Relaxed structures from a DFT study of Fe on Ga's site in GaAlAs2 (P-4m2)

They can include metastable forms and reference structures, such as a clean host or a free molecule. Learned potentials proposed many of the starting structures, and made any amorphous part.

A periodic cell (Al12As24FeGa11, charge +1, net moment 4 μB), relaxed in HSE06:
48
Lattice="-4.0142 -8.0284 -5.6691 4.0142 -8.0284 5.6691 -8.0284 4.0142 5.6691" pbc="T T T"
Fe -4.015 -8.025 -5.662
Al -6.032 -6.023 -2.834
As -2.017 -12.052 -1.426
As -6.024 -8.03 -1.42
As -2.007 -8.028 -1.42
As -6.019 -4.01 -1.422
As -2.013 -4 -1.427
Ga -4.016 -8.026 -0.005
Ga -8.025 -4.019 -0.007
Ga -4.014 -4.014 -0.004
As -0.002 -14.054 1.433
As -4.015 -10.036 1.42
As 0.001 -10.043 1.421
As -8.028 -6.023 1.425
As -4.014 -6.022 1.42
As 0.003 -6.016 1.423
As -8.025 -2.007 1.421
As -4.016 -2.006 1.421
As 0 -1.999 1.426
Al -6.02 -10.047 2.825
Al -2.009 -10.04 2.824
Al -10.029 -6.019 2.832
Al -6.018 -6.023 2.826
Al -2.008 -6.019 2.825
Al -10.025 -2.008 2.83
Al -6.02 -2.008 2.826
Al -2.014 -2.006 2.833
As -6.012 -8.037 4.239
As -2.009 -8.031 4.237
As -6.019 -4.017 4.241
As -2.007 -4.019 4.243
As -6.013 0.005 4.241
As -6.043 -12.044 4.274
As 2.021 -8.028 4.272
Ga -8.025 -8.032 5.629
Ga -8.024 0.003 5.631
Ga -4.008 -8.031 5.661
Ga -0.008 -8.031 5.659
Ga -8.023 -4.012 5.651
Ga -4.012 -4.013 5.659
Ga -0.004 -4.013 5.665
Ga -4.013 -0.001 5.67
As -4.011 -6.022 7.086
As -0.004 -6.022 7.089
As -4.012 -2.014 7.091
Al -6.014 -6.012 8.488
Al -2.008 -6.014 8.494
Al -6.015 -2.013 8.493

A periodic cell (Al12As24FeGa11, net moment 5 μB), relaxed in HSE06:
48
Lattice="-4.0142 -8.0284 -5.6691 4.0142 -8.0284 5.6691 -8.0284 4.0142 5.6691" pbc="T T T"
Fe -4.014 -8.026 -5.663
Al -2.01 -10.04 -2.838
Al -6.019 -6.018 -2.838
Al -2.008 -6.015 -2.837
As -2.011 -12.049 -1.43
As -6.02 -8.029 -1.432
As -2.006 -8.028 -1.433
As -6.02 -4.014 -1.427
As -2.007 -4.004 -1.43
Ga -4.013 -8.027 -0.006
Ga -8.027 -4.015 -0.003
Ga -4.011 -4.013 -0.003
As 0.002 -14.048 1.416
As -4.013 -10.034 1.415
As 0.001 -10.036 1.417
As -8.029 -6.023 1.419
As -4.013 -6.022 1.416
As 0.003 -6.022 1.418
As -8.03 -2.008 1.419
As -4.012 -2.007 1.418
As 0.001 -2.008 1.411
Al -6.017 -10.043 2.833
Al -2.007 -10.038 2.83
Al -6.02 -6.024 2.83
Al -2.006 -6.021 2.831
Al -6.02 -2.007 2.829
Al -2.003 -2.011 2.831
As -6.019 -8.033 4.238
As -2.011 -8.03 4.236
As -6.022 -4.016 4.237
As -2.011 -4.017 4.242
As -6.017 0.001 4.237
As -6.034 -12.043 4.256
As 2.016 -8.028 4.259
Ga -8.029 -8.028 5.656
Ga -4.014 -8.029 5.667
Ga -0.005 -8.03 5.665
Ga -8.028 -4.014 5.662
Ga -4.017 -4.017 5.669
Ga -0.001 -4.015 5.667
Ga -8.026 -0.002 5.656
Ga -4.011 -0.002 5.667
As -4.014 -6.024 7.089
As 0 -6.022 7.087
As -4.012 -2.01 7.088
Al -6.021 -6.012 8.501
Al -2.005 -6.016 8.502
Al -6.019 -2.015 8.503

A periodic cell (Al12As24FeGa11, charge -1, net moment 4 μB), relaxed in HSE06:
48
Lattice="-4.0142 -8.0284 -5.6691 4.0142 -8.0284 5.6691 -8.0284 4.0142 5.6691" pbc="T T T"
Fe -4.011 -8.031 -5.665
Al -2.023 -10.062 -2.836
Al -5.999 -5.998 -2.842
Al -2.032 -5.998 -2.844
As -2.005 -8.026 -1.45
As -1.998 -12.062 -1.422
As -6.021 -8.027 -1.443
As -6.013 -4.002 -1.416
As -1.988 -4.001 -1.427
Ga -0.005 -12.058 0.027
Ga -4.009 -8.025 -0.02
Ga -0.01 -8.027 -0.009
Ga -8.037 -4.009 -0.026
Ga -3.997 -4.002 -0.007
Ga 0.005 -4.001 0.022
As -0.004 -14.047 1.424
As -4.011 -10.028 1.407
As -0.001 -10.03 1.408
As -8.031 -6.017 1.417
As -4.013 -6.019 1.411
As -0.01 -6.025 1.407
As -8.036 -2.009 1.423
As -4.008 -2.001 1.422
As 0.014 -2.016 1.425
Al -6.008 -10.059 2.84
Al -2.004 -10.034 2.828
Al 1.993 -10.01 2.844
Al -6.023 -6.027 2.828
Al -2.009 -6.026 2.834
Al 1.988 -6.046 2.835
Al -6.021 -2.001 2.827
Al -1.979 -2.022 2.823
As -6.017 -12.05 4.238
As -6.035 -8.033 4.238
As -2.031 -8.032 4.245
As 2.008 -8.024 4.242
As -6.024 -4.014 4.236
As -6.02 0.002 4.24
As -2.017 -4.021 4.25
Ga 0.009 -8.034 5.632
Ga -4.033 -8.026 5.674
Ga -4.021 -4.021 5.682
Ga 0.006 -4.023 5.667
Ga -4.009 -0.001 5.666
As -4.016 -6.025 7.106
As 0.014 -6.039 7.076
As -4.015 -2.008 7.096
Al -1.981 -6.004 8.502

A periodic cell (Al12As24FeGa11, charge -2, net moment 3 μB), relaxed in HSE06:
48
Lattice="-4.0142 -8.0284 -5.6691 4.0142 -8.0284 5.6691 -8.0284 4.0142 5.6691" pbc="T T T"
Al -5.968 -5.992 -2.857
Al -2.053 -10.071 -2.846
Al -2.048 -5.979 -2.841
As -2.002 -8.025 -1.46
As -1.989 -12.069 -1.425
As -6.026 -8.023 -1.447
As -6.014 -4.002 -1.414
As -1.974 -3.989 -1.415
Ga -4.006 -8.022 -0.031
Ga -0.018 -8.026 -0.007
Ga -8.063 -4.005 -0.048
Ga -3.992 -3.992 -0.01
Ga -0.011 -12.095 0.057
Ga 0.007 -3.968 0.059
As 0.014 -14.101 1.411
As -4.007 -10.025 1.396
As -0.003 -10.035 1.396
As -8.044 -6.013 1.418
As -4.016 -6.016 1.413
As -0.006 -6.024 1.408
As -8.044 -2.01 1.425
As -4.001 -1.994 1.426
As 0.004 -1.961 1.409
Al -5.998 -10.079 2.845
Al -2.001 -10.035 2.825
Al 1.98 -9.997 2.849
Al -6.035 -6.033 2.829
Al -2.006 -6.029 2.835
Al -6.023 -1.991 2.824
Al -1.957 -2.028 2.821
Al 1.984 -6.073 2.852
As -6.047 -8.041 4.238
As -2.029 -8.036 4.247
As -6.025 -4.013 4.233
As -6.028 0.012 4.24
As -6.055 -12.044 4.251
As 2.051 -8.039 4.253
As -2.023 -4.026 4.258
Ga 0.041 -8.034 5.608
Ga -4.04 -8.029 5.671
Ga -4.024 -4.025 5.692
Ga 0.015 -4.033 5.664
Ga -4.014 0 5.665
As -4.018 -6.034 7.11
As 0.022 -6.046 7.078
As -4.017 -2.005 7.101
Al -1.972 -5.98 8.509
Fe -4.009 -4.014 11.331

A periodic cell (Al12As24FeGa11, charge +1, net moment 4 μB), relaxed in DD-RSH-CAM:
48
Lattice="-4.0142 -8.0284 -5.6691 4.0142 -8.0284 5.6691 -8.0284 4.0142 5.6691" pbc="T T T"
Al -6.032 -6.018 -2.831
As -2.009 -12.052 -1.426
As -6.024 -8.029 -1.425
As -2.008 -8.027 -1.428
As -6.02 -4.008 -1.424
As -2.006 -4.001 -1.427
Fe -0.002 -16.053 0.001
Ga -4.015 -8.028 -0.008
Ga -8.021 -4.02 -0.004
Ga -4.012 -4.011 -0.007
As -4.011 -10.037 1.424
As -0.002 -10.035 1.421
As -8.028 -6.025 1.437
As -4.014 -6.02 1.422
As -0.001 -6.023 1.429
As -8.027 -2.006 1.428
As -4.016 -2.008 1.432
As -0.001 -2.017 1.443
As -0.002 -14.038 1.452
Al -6.016 -10.04 2.819
Al -2.006 -10.038 2.823
Al -10.031 -6.025 2.837
Al -6.015 -6.022 2.826
Al -2.009 -6.021 2.824
Al -10.025 -2.002 2.835
Al -6.022 -2.008 2.827
Al -2.013 -2.011 2.838
As -6.017 -12.044 4.245
As -6.016 -8.035 4.234
As -2.011 -8.031 4.233
As 1.996 -8.027 4.242
As -6.018 -4.017 4.237
As -2.011 -4.022 4.242
As -6.017 0.003 4.236
Ga -8.023 -8.028 5.64
Ga -8.025 -4.01 5.649
Ga -8.023 -0.004 5.642
Ga -4.011 -8.031 5.659
Ga -0.013 -8.034 5.658
Ga -4.013 -4.017 5.663
Ga -0.001 -4.013 5.66
Ga -4.015 0.002 5.666
As -4.014 -6.026 7.097
As 0 -6.022 7.091
As -4.013 -2.01 7.094
Al -6.023 -6.018 8.485
Al -2.002 -6.02 8.488
Al -6.019 -2.007 8.488

A periodic cell (Al12As24FeGa11, net moment 5 μB), relaxed in DD-RSH-CAM:
48
Lattice="-4.0142 -8.0284 -5.6691 4.0142 -8.0284 5.6691 -8.0284 4.0142 5.6691" pbc="T T T"
Fe -4.015 -8.025 -5.667
Al -2.007 -10.044 -2.831
Al -6.024 -6.015 -2.831
As -2.006 -12.05 -1.431
As -6.019 -8.029 -1.436
As -2.008 -8.028 -1.44
As -6.021 -4.01 -1.431
As -2.003 -4.003 -1.432
Ga -4.012 -8.029 -0.006
Ga -8.022 -4.017 0.001
Ga -4.011 -4.011 -0.004
As 0.001 -14.038 1.438
As -4.009 -10.035 1.42
As -0.002 -10.032 1.417
As -8.028 -6.026 1.428
As -4.013 -6.02 1.418
As -0.002 -6.026 1.423
As -8.03 -2.006 1.423
As -4.013 -2.01 1.428
As 0.001 -2.019 1.43
Al -6.016 -10.037 2.826
Al -2.005 -10.037 2.83
Al 2.002 -10.032 2.826
Al -6.017 -6.023 2.831
Al -2.009 -6.021 2.83
Al -10.031 -1.997 2.839
Al -6.022 -2.008 2.83
Al -2.006 -2.015 2.838
As -6.013 -12.043 4.232
As -6.021 -8.032 4.232
As -2.011 -8.03 4.231
As 1.995 -8.027 4.233
As -6.02 -4.016 4.232
As -2.014 -4.02 4.239
As -6.02 0 4.231
Ga -8.027 -8.027 5.662
Ga -4.014 -8.028 5.665
Ga -0.011 -8.033 5.667
Ga -8.029 -4.012 5.659
Ga -4.017 -4.019 5.672
Ga -0.001 -4.013 5.665
Ga -8.024 -0.006 5.662
Ga -4.013 0.001 5.664
As -4.015 -6.027 7.097
As 0.003 -6.021 7.087
As -4.013 -2.007 7.089
Al -2 -6.021 8.496
Al -6.021 -2.008 8.495

A periodic cell (Al12As24FeGa11, charge -1, net moment 4 μB), relaxed in DD-RSH-CAM:
48
Lattice="-4.0142 -8.0284 -5.6691 4.0142 -8.0284 5.6691 -8.0284 4.0142 5.6691" pbc="T T T"
Al -2.021 -10.066 -2.83
Al -6.004 -5.995 -2.835
Al -2.022 -5.991 -2.834
As -2.006 -8.026 -1.458
As -1.995 -12.065 -1.426
As -6.021 -8.027 -1.447
As -6.01 -3.998 -1.42
As -1.982 -3.996 -1.426
Ga -0.004 -12.051 0.028
Ga -4.008 -8.025 -0.022
Ga -0.01 -8.025 -0.015
Fe -12.039 -4.016 0.002
Ga -8.028 -4.012 -0.023
Ga -3.994 -3.999 -0.007
Ga 0.008 -4.012 0.026
As -4.005 -10.028 1.408
As -0.007 -10.023 1.406
As -8.031 -6.019 1.428
As -4.014 -6.017 1.413
As -0.014 -6.033 1.415
As -8.035 -2.008 1.426
As -4.008 -2.003 1.432
As 0.001 -14.02 1.454
As 0.008 -2.044 1.451
Al -6.003 -10.052 2.829
Al -2.003 -10.032 2.828
Al 1.984 -10.016 2.834
Al -6.02 -6.025 2.829
Al -2.013 -6.027 2.834
Al 1.987 -6.042 2.828
Al -6.022 -2.002 2.828
Al -1.985 -2.029 2.835
As -5.986 -12.045 4.21
As -6.038 -8.032 4.231
As -2.035 -8.032 4.239
As 1.978 -8.027 4.213
As -6.02 -4.014 4.232
As -6.022 0.002 4.232
As -2.023 -4.028 4.252
Ga -0.001 -8.038 5.632
Ga -4.036 -8.026 5.673
Ga -4.023 -4.024 5.687
Ga 0.006 -4.022 5.664
Ga -4.011 0.003 5.664
As -4.016 -6.03 7.114
As 0.018 -6.039 7.076
As -4.015 -2.003 7.097
Al -1.976 -6.007 8.496

A periodic cell (Al12As24FeGa11, charge -2, net moment 3 μB), relaxed in DD-RSH-CAM:
48
Lattice="-4.0142 -8.0284 -5.6691 4.0142 -8.0284 5.6691 -8.0284 4.0142 5.6691" pbc="T T T"
Al -2.024 -10.059 -2.824
Al -6 -6.005 -2.834
Al -2.026 -5.986 -2.821
As -2.007 -8.02 -1.454
As -1.984 -12.07 -1.439
As -6.021 -8.022 -1.442
As -6.01 -4 -1.418
As -1.97 -3.986 -1.426
Ga 0.014 -12.075 0.036
Ga -8.01 -8.028 0.017
Ga -4.007 -8.015 -0.01
Ga -0.027 -8.031 0.001
Ga -8.047 -4 -0.025
Ga -3.983 -3.999 0.001
Ga 0.029 -3.98 0.041
As -4.006 -10.023 1.39
As -0.014 -10.038 1.398
As -8.043 -6.004 1.419
As -4.022 -6.018 1.42
As -0.019 -6.023 1.397
As -8.044 -2.015 1.435
As -4.012 -1.996 1.427
As 0.004 -14.043 1.466
As 0 -2.012 1.469
Al -5.997 -10.046 2.814
Al -2.008 -10.025 2.825
Al 1.98 -10.018 2.823
Al 1.974 -6.051 2.824
Al -6.033 -6.039 2.829
Al -2.009 -6.039 2.833
Al -6.023 -1.988 2.83
Al -1.99 -2.016 2.841
As -5.995 -12.043 4.184
As -6.024 -8.044 4.228
As -2.023 -8.036 4.242
As 1.981 -8.038 4.197
As -6.041 -4.014 4.225
As -2.022 -4.029 4.246
As -6.009 0.013 4.234
Ga 0.018 -8.039 5.643
Fe -8.024 -12.041 5.665
Ga -4.018 -8.034 5.685
Ga -4.035 -4.027 5.679
Ga 0.019 -4.032 5.666
As 0.016 -6.05 7.077
As -4.022 -6.026 7.103
As -4.025 -2.018 7.098
Al -1.979 -6.014 8.487
